Relaxed structures: amorphous Si77Y18Al5 oxynitride with 37% N

A learned potential made each cell by melting and quenching, and set its density. DFT then relaxed only the atoms.

A cell of the glass (AlN19O32Si25Y6), relaxed in r2SCAN:
83
Lattice="10.1938 0 0 0 10.1938 0 0 0 10.1938" pbc="T T T"
O 8.956 5.093 0.058
O 2.528 6.645 0.325
O 4.089 3.392 0.467
Si 2.924 0.056 0.891
Si 5.629 3.738 0.942
O 9.617 9.719 0.921
N 7.311 7.001 1.235
Y 7.901 0.837 1.274
O 9.433 2.529 1.28
N 0.06 7.06 1.253
N 1.038 4.45 1.429
Si 8.77 6.109 1.421
O 6.442 2.517 1.54
Si 1.539 6.037 1.637
Si 5.638 6.682 1.575
N 2.055 8.97 1.613
O 5.4 5.099 1.836
Si 0.328 8.756 1.815
O 3.575 0.887 2.135
Si 9.954 3.71 2.299
N 4.863 7.964 2.524
N 8.716 4.932 2.652
Si 3.104 8.108 2.819
N 2.299 6.62 3.077
N 7.464 9.382 3.103
N 0.018 8.891 3.503
Si 5.926 8.997 3.602
Si 3.619 0.597 3.741
O 0.107 2.992 3.718
O 5.156 0.182 4.041
N 2.833 9.27 4.124
Si 8.054 5.476 4.152
O 6.397 5.565 4.242
O 8.473 7.022 4.192
Si 8.601 8.662 4.159
O 3.044 1.691 4.727
O 0.875 5.301 4.685
Si 1.181 9.057 4.72
Si 2.227 6.221 4.913
O 3.897 6.715 4.945
O 5.859 8.12 5.033
Si 0.122 3.91 5.064
Si 5.509 6.511 5.209
N 8.639 4.433 5.371
O 1.575 7.669 5.607
O 0.801 0.124 5.662
O 8.597 9.087 5.706
Al 1.86 1.515 5.998
O 8.559 1.98 6.214
N 1.025 3.143 6.277
O 2.707 5.316 6.375
Y 3.81 8.701 6.452
Si 7.994 3.411 6.581
O 5.69 6.081 6.726
O 6.44 3.115 7.121
Y 8.885 0.263 7.262
O 2.653 0.501 7.333
Si 1.886 4.212 7.263
O 5.395 9.423 7.624
O 8.574 4.115 8.005
Y 4.496 5.288 8.21
O 3.345 7.327 8.209
N 3.007 3.443 8.273
O 0.91 5.076 8.299
O 0.32 1.364 8.352
Si 1.587 0.391 8.597
Si 6.476 2.518 8.691
N 7.867 6.827 8.739
O 0.996 9.068 8.68
O 7.734 1.558 9.033
Y 0.313 7.037 8.994
N 5.092 1.542 9.096
Si 7.807 5.133 9.054
Si 5.282 10.009 9.098
Si 3.585 2.392 9.453
N 6.389 4.135 9.52
Y 0.287 3.24 9.656
Si 6.861 7.623 9.836
Si 3.663 7.659 9.771
O 6.672 9.306 9.857
N 2.329 1.244 9.97
N 3.944 9.344 10.01
N 5.21 6.936 10.054

A cell of the glass (Al2N18O31Si23Y6), relaxed in r2SCAN:
80
Lattice="10.0458 0 0 0 10.0458 0 0 0 10.0458" pbc="T T T"
O 2.259 6.275 0.114
N 1.037 3.908 0.253
N 9.49 6.292 0.311
N 5.015 7.408 0.413
Si 7.92 5.537 0.676
O 7.827 1.52 0.764
N 0.148 9.031 0.842
O 8.393 4.014 1.041
N 3.306 2.576 1.285
Si 10.013 7.509 1.359
Si 3.874 0.928 1.586
Si 1.828 3.321 1.629
O 7.044 8.77 1.721
Si 7.64 2.755 1.794
Si 5.962 7.58 1.862
O 0.837 1.949 1.971
N 6.882 6.084 2.006
Al 0.921 0.048 2.149
O 6.216 3.408 2.129
N 2.74 9.722 2.167
N 5.197 0.771 2.612
O 0.407 6.834 2.757
Si 6.165 4.802 2.946
O 4.932 7.928 3.093
O 8.314 2.256 3.163
N 1.938 4.432 3.198
O 4.583 5.009 3.166
Si 3.482 8.733 3.355
O 9.942 0.076 3.595
Y 7.394 0.198 3.591
Si 1.477 6.118 3.786
O 2.666 7.318 3.875
Si 3.489 4.147 4.044
Si 4.729 1.174 4.187
Y 0.143 2.021 4.302
O 3.789 2.559 4.27
O 6.93 4.617 4.345
N 3.728 9.762 4.735
O 6.101 1.206 4.972
O 0.87 6.045 5.285
O 3.455 4.98 5.428
Si 7.138 5.054 5.899
N 8.766 1.84 6.038
Y 4.176 6.833 5.984
O 7.587 9.353 6.017
O 1.945 1.325 6.116
N 6.515 6.637 6.088
Si 2.796 9.895 6.144
N 8.844 4.741 6.281
O 1.93 8.602 6.528
Si 9.935 6.039 6.626
O 6.34 3.97 6.836
Si 7.506 7.859 6.836
Si 7.854 0.694 6.943
Si 9.077 3.201 6.973
N 9.14 7.444 6.996
O 3.831 0.036 7.407
Si 1.91 2.066 7.629
O 0.569 3.018 7.58
N 6.539 1.286 7.816
O 0.829 5.737 8.021
O 3.186 2.884 8.125
Si 6.552 2.925 8.086
O 8.864 0.224 8.245
O 4.375 6.553 8.309
N 6.696 8.219 8.318
Y 0.409 8.754 8.324
O 8.245 3.205 8.414
N 1.626 0.812 8.775
Si 3.169 0.045 8.906
Si 5.931 6.932 9.017
O 2.751 8.521 9.232
O 5.64 3.321 9.344
O 6.971 5.728 9.4
Al 4.085 2.622 9.626
Si 0.891 5.424 9.648
Y 9.777 2.004 9.74
Si 3.523 7.161 9.655
Y 6.588 10.041 9.69
N 4.327 0.68 9.951

A cell of the glass (Al2N19O32Si25Y5), relaxed in r2SCAN:
83
Lattice="10.1606 0 0 0 10.1606 0 0 0 10.1606" pbc="T T T"
Y 8.785 3.635 0.162
N 6.461 3.349 0.527
Al 2.088 1.289 0.665
N 4.22 7.81 0.931
Si 1.831 4.404 1.033
O 2.777 5.764 0.99
N 2.648 2.966 1.074
N 0.528 0.44 1.329
O 3.51 0.393 1.3
O 6.585 0.477 1.275
Si 0.85 8.891 1.439
Si 8.407 7.007 1.458
Y 4.709 2.25 1.628
Si 4.07 6.353 1.837
O 9.219 2.598 1.904
O 8.098 5.391 1.876
O 9.986 7.582 1.948
O 5.148 5.195 2.003
N 7.389 8.135 1.998
Si 3.659 9.082 2.001
Al 6.647 4.346 2.098
N 2.101 8.628 2.546
Si 0.018 1.506 2.603
O 1.1 4.822 2.587
Si 6.672 9.483 2.566
N 5.004 9.143 3.077
O 1.273 2.326 3.324
O 6.18 2.895 3.277
O 3.839 6.785 3.458
O 9.753 0.764 3.947
Si 1.054 3.797 3.9
Y 1.023 7.252 3.89
N 7.246 0.27 3.954
Si 4.815 7.926 4.248
Si 6.286 1.661 4.43
O 4.746 1.096 4.677
O 9.769 3.941 4.671
O 6.274 7.318 4.719
Si 8.728 10.067 4.836
O 2.223 4.272 4.919
N 9.484 8.556 4.957
N 3.926 8.503 5.634
O 9.917 6.238 5.737
N 7.403 5.047 5.84
N 6.798 2.336 5.942
Si 9.146 4.787 5.918
Si 4.569 0.027 6.005
O 4.596 4.04 6.093
Si 6.766 6.659 6.144
Si 6.221 3.872 6.412
Si 3.001 4.444 6.379
Si 9.43 7.717 6.402
O 8.622 0.473 6.457
N 6.006 9.928 6.746
O 3.444 0.858 6.873
N 2.723 6.045 6.898
O 5.358 6.51 6.913
Si 3.911 7.252 6.883
Si 7.093 0.962 7.029
N 7.941 7.378 7.193
O 9.784 4.281 7.347
N 2.286 3.285 7.543
O 0.311 8.159 7.579
O 6.359 4.006 8.039
Si 3.155 1.863 8.097
Si 0.767 3.589 8.361
O 3.709 7.892 8.424
N 7.085 1.518 8.743
Y 10.126 0.002 8.756
O 10.074 2.312 8.925
Y 1.576 6.776 8.891
Si 7.72 7.695 8.906
O 4.487 2.327 8.984
O 2.175 1.004 9.08
Si 6.055 2.86 9.139
O 6.186 7.25 9.273
N 8.108 9.291 9.316
O 5.332 9.691 9.498
Si 4.886 8.154 9.58
Si 6.836 0.123 9.794
N 0.839 4.661 9.759
O 8.622 6.743 9.947
O 1.11 8.577 10.029

A cell of the glass (AlN19O32Si25Y6), relaxed in r2SCAN:
83
Lattice="10.1938 0 0 0 10.1938 0 0 0 10.1938" pbc="T T T"
Si 2.242 3.943 0.202
O 8.358 3.875 0.311
N 7.439 1.394 0.499
Si 8.826 0.447 0.751
O 2.751 5.344 0.861
O 9.986 1.674 1.054
Si 4.325 5.733 1.187
N 4.797 7.396 1.162
N 0.865 8.228 1.216
N 2.386 2.683 1.381
N 4.935 2.041 1.486
N 9.845 5.547 1.469
O 5.989 9.789 1.646
Si 6.34 1.22 1.824
N 3.337 9.704 1.863
Si 1.07 1.784 2.036
Si 10.078 7.071 1.978
Si 4.748 8.845 2.04
O 8.75 9.812 2.094
Si 3.926 2.959 2.405
Si 1.857 9.091 2.366
N 4.614 4.696 2.576
Y 8.842 3.777 2.67
O 1.173 0.354 2.807
O 7.366 5.309 3.018
N 7.114 1.639 3.289
O 0.635 2.709 3.352
O 9.553 7.51 3.408
Si 5.949 5.028 3.684
O 4.845 8.673 3.685
O 2.023 8.33 3.825
N 3.407 2.446 3.925
Y 8.656 10.129 4.147
Si 1.874 2.804 4.529
Y 3.572 0.226 4.585
O 9.397 4.729 4.577
O 6.026 3.697 4.715
N 5.715 6.33 4.799
O 7.234 8.567 4.772
Si 6.778 2.18 4.867
Y 8.309 6.592 4.89
Si 5.713 8.018 4.914
N 1.804 4.28 5.273
O 1.679 1.392 5.386
Al 1.401 7.928 5.508
O 0.129 9.364 5.489
N 8.274 1.924 5.597
Y 3.858 5.058 5.627
O 5.647 1.178 5.705
Si 0.3 4.797 5.799
N 0.216 6.5 6.239
O 3.004 7.026 6.214
N 5.012 8.875 6.266
Si 1.022 0.227 6.375
N 2.36 9.4 6.59
O 9.963 3.704 6.875
Si 5.656 0.139 7.049
Si 9.162 2.289 6.978
Si 3.583 8.308 7.094
O 0.073 1.093 7.329
O 4.77 4.485 7.339
O 8.582 7.996 7.436
O 7.117 10.079 7.701
Si 9.829 6.947 7.838
O 4.599 0.585 8.151
O 8.346 2.395 8.353
O 0.796 7.898 8.562
O 4.065 7.873 8.611
Si 7.863 8.915 8.58
N 9.164 5.847 8.815
Si 4.872 4.187 8.877
O 6.037 3.138 9.216
O 3.43 3.447 9.347
O 6.638 8.047 9.298
Si 5.242 7.285 9.64
Si 7.521 2.729 9.659
N 9.121 9.52 9.651
O 0.784 4.019 9.772
N 5.106 5.572 9.824
Si 0.611 8.963 9.783
O 1.667 10.166 9.754
Y 3.588 0.958 10.059
Si 9.607 4.942 10.068

A cell of the glass (Al2N18O31Si23Y6), relaxed in r2SCAN:
80
Lattice="10.0458 0 0 0 10.0458 0 0 0 10.0458" pbc="T T T"
O 6.088 8.914 0.038
O 0.113 1.333 0.176
N 0.963 6.98 0.37
N 0.51 3.895 0.676
N 5.535 2.779 0.775
Si 2.244 8.082 0.828
Si 3.749 3.305 0.859
Si 0.781 5.494 1.246
O 3.546 7.123 1.168
N 2.568 2.059 1.309
Si 0.808 2.31 1.307
Si 2.969 0.367 1.355
Y 9.195 9.785 1.558
Si 8.106 6.344 1.674
O 6.902 5.264 1.898
O 4.503 0.36 2.01
Al 5.9 1.477 2.125
Si 5.903 4.019 2.089
N 4.257 4.48 2.06
Y 5.701 8.436 2.09
O 7.291 0.487 2.201
N 1.94 9.232 2.186
O 9.533 5.702 2.285
O 1.951 5.595 2.393
Si 3.599 5.993 2.422
N 7.854 7.79 2.461
O 10.036 1.848 2.626
N 6.356 2.877 3.259
O 4.467 6.888 3.433
Si 1.379 9.162 3.842
N 9.738 9.222 3.78
Si 8.375 8.215 4.11
Y 8.383 1.254 4.249
Y 0.66 5.931 4.325
O 2.076 0.416 4.574
O 1.831 7.784 4.589
N 7.267 9.339 4.74
O 2.728 5.131 4.769
Si 6.21 3.296 4.936
O 6.561 4.885 5.021
N 8.632 6.79 5.047
O 4.624 3.155 5.262
O 4.635 9.231 5.597
O 7.265 2.365 5.691
Si 3.358 4.022 5.767
Si 7.249 6.12 5.804
Y 3.721 7.21 5.775
Si 6.161 8.922 5.919
Si 1.855 1.133 6
O 0.114 1.619 5.953
O 6.051 7.221 5.966
N 0.096 4.684 6.078
N 2.202 2.821 6.192
Si 0.568 3.176 6.559
O 3.842 5.061 6.951
Si 9.476 5.785 7.183
N 1.903 0.255 7.418
N 7.785 5.677 7.361
O 6.768 9.277 7.427
O 9.919 7.315 7.701
O 3.297 7.963 7.758
O 0.028 2.76 8.099
O 5.53 3.172 8.143
Y 9.868 0.479 8.197
Si 3.16 9.472 8.265
O 4.57 0.29 8.375
Al 4.544 4.586 8.462
O 10.043 5.16 8.624
Si 6.062 9.84 8.786
Si 7.309 5.447 8.986
O 7.028 1.145 9.117
O 5.738 5.621 9.219
Si 6.516 2.69 9.287
Si 9.568 3.772 9.311
Si 9.664 7.338 9.346
N 7.855 3.778 9.443
O 3.306 4.066 9.584
O 9.405 8.923 9.581
N 8.291 6.476 10.011
N 2.722 9.44 9.962

A cell of the glass (AlN18O30Si24Y5), relaxed in r2SCAN:
78
Lattice="9.9773 0 0 0 9.9773 0 0 0 9.9773" pbc="T T T"
Y 3.052 2.136 0.036
Si 2.883 6.042 0.129
O 3.75 0.075 0.307
Si 5.763 5.012 0.447
O 6.375 6.572 0.419
N 3.614 7.501 0.536
Si 7.369 2.52 0.554
N 8.992 2.083 0.653
O 9.277 5.119 0.717
O 8.658 7.861 0.743
Si 2.669 8.872 0.725
O 1.547 1.209 1.294
N 6.274 1.751 1.527
Si 7.319 7.492 1.478
N 2.011 5.406 1.608
O 6.412 8.91 1.559
Si 0.252 1.852 1.939
Si 0.296 4.998 1.914
O 5.833 4.534 1.966
O 3.568 3.043 2.125
O 2.058 8.809 2.27
Si 6.266 0.309 2.462
Al 5.296 3 2.572
N 0.731 3.418 2.58
Si 2.398 4.038 2.627
O 7.393 6.812 2.932
O 4.821 0.461 3.142
N 9.943 0.79 3.298
O 9.775 5.751 3.33
Si 1.308 9.671 3.5
O 7.352 0.239 3.637
Y 2.512 6.943 3.873
O 2.571 4.637 4.106
Si 8.34 6.147 4.068
O 2.52 0.536 4.207
O 5.888 2.882 4.155
Si 8.652 0.768 4.446
N 0.848 8.336 4.417
Si 4.062 0.037 4.536
O 7.726 4.753 4.653
N 4.143 8.345 4.726
O 8.43 2.362 4.88
Si 7.062 3.335 5.103
Y 0.747 3.737 5.206
N 8.506 7.111 5.439
Si 9.751 8.289 5.688
N 8.841 9.799 5.849
N 4.487 1.023 5.891
O 2.083 2.546 6.208
O 5.874 6.788 6.221
Si 4.447 7.619 6.215
O 0.838 5.51 6.28
O 3.11 6.604 6.285
N 6.494 3.184 6.717
Si 3.096 1.496 6.814
Si 7.409 6.851 6.759
Si 5.609 1.68 7.1
Si 1.727 6.486 7.213
N 0.664 7.995 7.213
O 2.251 0.302 7.541
Si 8.103 9.878 7.467
O 4.427 8.441 7.571
N 7.833 5.576 7.757
O 7.731 8.211 7.752
N 6.663 0.659 7.946
O 4.194 2.081 8.009
Si 7.454 3.967 7.974
O 8.811 3.03 8.082
Si 1.01 9.428 8.158
N 9.539 0.398 8.354
N 1.786 6.048 8.827
Si 9.728 2.016 8.982
O 1.247 2.544 9.006
Y 9.436 6.63 9.134
Y 5.319 8.738 9.371
N 6.722 3.777 9.575
O 1.408 8.905 9.646
O 4.206 4.971 9.875
